Relaxed structures: F-43m GaAs(110) on P63/mmc CaIn2P2(10-10)

3 cells of GaAs(110) on 1 of CaIn2P2(10-10), with [1-10] along [1-210]; the film is strained by +2.8% and +1.0% in the plane and −1.0% along its normal. The learned potential PET-MAD placed the film on the substrate, for up to three pairs of terminations. DFT then relaxed up to 6 Å on each side of the interface, with the rest of the substrate held and the rest of the film rigid, and the same atoms of each slab alone.

The interface (36 As, 14 Ca, 36 Ga, 28 In and 28 P atoms), relaxed in r2SCAN+rVV10:
142
Lattice="4.0356 0 0 0 17.422 0 0 0 64" pbc="T T F"
In 0 14.463 7.241
In 4.032 11.68 7.256
P 2.015 10.34 7.944
P 2.017 15.808 7.933
Ca 4.033 0.169 9.276
Ca 4.033 8.543 9.277
P 2.014 1.776 10.304
P 2.016 6.936 10.3
In 2.015 11.673 10.326
In 2.017 14.475 10.319
In 4.032 2.977 11.393
In 4.035 5.742 11.39
P 4.033 10.515 11.471
P 4.034 15.623 11.47
Ca 2.016 0.076 12.636
Ca 2.015 8.633 12.634
P 0 1.789 13.812
P 0 6.922 13.812
In 0 11.677 13.812
In 0 14.456 13.812
In 2.018 2.966 14.977
In 2.018 5.745 14.977
P 2.018 10.5 14.977
P 2.018 15.633 14.977
Ca 0 0 16.142
Ca 0 8.711 16.142
P 2.018 1.789 17.307
P 2.018 6.922 17.307
In 2.018 11.677 17.307
In 2.018 14.456 17.307
In 0 2.966 18.472
In 0 5.745 18.472
P 0 10.5 18.472
P 0 15.633 18.472
Ca 2.018 0 19.637
Ca 2.018 8.711 19.637
P 0 1.789 20.802
P 0 6.922 20.802
In 0 11.677 20.802
In 0 14.456 20.802
In 2.018 2.966 21.967
In 2.018 5.745 21.967
P 2.018 10.5 21.967
P 2.018 15.633 21.967
Ca 0 0 23.132
Ca 0 8.711 23.132
P 2.018 1.789 24.297
P 2.018 6.922 24.297
In 2.018 11.677 24.297
In 2.018 14.456 24.297
In 0 2.966 25.462
In 0 5.745 25.462
P 0 10.5 25.462
P 0 15.633 25.462
Ca 2.018 8.781 26.648
Ca 2.018 17.351 26.651
P 4.035 1.79 27.791
P 0 6.911 27.787
In 0 11.659 27.898
In 4.035 14.478 27.899
In 2.017 2.941 28.949
In 2.018 5.733 28.914
P 2.018 10.483 29.005
P 2.017 15.65 29.005
Ca 0 8.815 30.017
Ca 4.035 17.313 30.024
P 2.018 6.975 31.242
P 2.017 1.716 31.29
In 0.001 5.726 32.155
In 4.035 2.907 32.306
As 4.033 13.162 34.528
As 4.034 1.488 34.699
As 4.034 7.301 34.653
Ga 2.016 0.242 35.178
Ga 2.015 11.995 35.226
Ga 2.016 6.103 35.287
Ga 4.033 8.668 36.736
Ga 4.034 14.4 36.663
Ga 4.034 2.819 36.78
As 2.016 4.241 36.813
As 2.015 10.102 36.758
As 2.016 15.861 36.776
As 4.033 7.201 38.732
As 4.034 13.011 38.728
As 4.033 1.36 38.753
Ga 2.015 5.761 38.773
Ga 2.016 11.565 38.764
Ga 2.016 17.349 38.76
Ga 4.033 2.834 40.731
As 2.016 4.273 40.731
Ga 4.033 8.641 40.731
As 2.016 10.08 40.731
Ga 4.033 14.448 40.731
As 2.016 15.888 40.731
As 4.034 1.369 42.708
Ga 2.015 5.737 42.708
As 4.034 7.177 42.708
Ga 2.015 11.545 42.708
As 4.034 12.984 42.708
Ga 2.015 17.352 42.708
Ga 4.033 2.834 44.686
As 2.016 4.273 44.686
Ga 4.033 8.641 44.686
As 2.016 10.08 44.686
Ga 4.033 14.448 44.686
As 2.016 15.888 44.686
As 4.034 1.369 46.663
Ga 2.015 5.737 46.664
As 4.034 7.177 46.663
Ga 2.015 11.545 46.664
As 4.034 12.984 46.663
Ga 2.015 17.352 46.664
Ga 4.033 2.834 48.641
As 2.016 4.273 48.641
Ga 4.033 8.641 48.641
As 2.016 10.08 48.641
Ga 4.033 14.448 48.641
As 2.016 15.888 48.641
As 4.034 1.369 50.619
Ga 2.015 5.737 50.619
As 4.034 7.177 50.619
Ga 2.015 11.545 50.619
As 4.034 12.984 50.619
Ga 2.015 17.352 50.619
Ga 0 2.845 52.583
As 2.018 4.296 52.608
Ga 0 8.653 52.583
As 2.018 10.103 52.608
Ga 0 14.46 52.583
As 2.018 15.91 52.608
As 0.003 1.355 54.564
As 0.003 7.162 54.564
As 0.003 12.97 54.564
Ga 2.021 5.726 54.65
Ga 2.021 11.534 54.65
Ga 2.021 17.341 54.65
Ga 4.032 3.239 56.097
Ga 4.032 9.046 56.097
Ga 4.032 14.853 56.097
As 2.016 4.432 56.759
As 2.016 10.239 56.759
As 2.016 16.046 56.759

The strained slab of F-43m GaAs(110) alone (36 As and 36 Ga atoms), relaxed in r2SCAN+rVV10:
72
Lattice="4.0356 0 0 0 17.422 0 0 0 35.84" pbc="T T F"
As 4.029 1.537 6.836
As 4.029 7.344 6.836
As 4.029 13.152 6.836
Ga 2.01 0.344 7.498
Ga 2.01 6.151 7.498
Ga 2.01 11.958 7.498
Ga 4.034 2.832 8.944
Ga 4.034 8.639 8.944
Ga 4.034 14.447 8.944
As 2.015 4.268 9.031
As 2.015 10.075 9.031
As 2.015 15.882 9.031
As 4.03 1.401 10.986
Ga 2.013 5.758 11.011
As 4.03 7.208 10.986
Ga 2.013 11.566 11.011
As 4.03 13.016 10.986
Ga 2.013 17.373 11.011
Ga 4.028 2.843 12.976
As 2.011 4.283 12.976
Ga 4.028 8.65 12.976
As 2.011 10.09 12.976
Ga 4.028 14.458 12.976
As 2.011 15.897 12.976
As 4.029 1.379 14.953
Ga 2.01 5.747 14.954
As 4.029 7.186 14.953
Ga 2.01 11.554 14.954
As 4.029 12.994 14.953
Ga 2.01 17.361 14.954
Ga 4.028 2.843 16.931
As 2.011 4.283 16.931
Ga 4.028 8.65 16.931
As 2.011 10.09 16.931
Ga 4.028 14.458 16.931
As 2.011 15.897 16.931
As 4.029 1.379 18.909
Ga 2.01 5.747 18.909
As 4.029 7.186 18.909
Ga 2.01 11.554 18.909
As 4.029 12.994 18.909
Ga 2.01 17.361 18.909
Ga 4.028 2.843 20.886
As 2.011 4.283 20.886
Ga 4.028 8.65 20.886
As 2.011 10.09 20.886
Ga 4.028 14.458 20.886
As 2.011 15.897 20.886
As 4.029 1.379 22.864
Ga 2.01 5.747 22.864
As 4.029 7.186 22.864
Ga 2.01 11.554 22.864
As 4.029 12.994 22.864
Ga 2.01 17.361 22.864
Ga 4.03 2.855 24.828
Ga 4.03 8.662 24.828
Ga 4.03 14.47 24.828
As 2.013 4.305 24.854
As 2.013 10.112 24.854
As 2.013 15.92 24.854
As 4.033 1.365 26.81
As 4.033 7.172 26.81
As 4.033 12.979 26.81
Ga 2.016 5.736 26.895
Ga 2.016 11.543 26.895
Ga 2.016 17.35 26.895
Ga 4.027 3.248 28.342
Ga 4.027 9.055 28.342
Ga 4.027 14.862 28.342
As 2.01 4.441 29.004
As 2.01 10.248 29.004
As 2.01 16.056 29.004
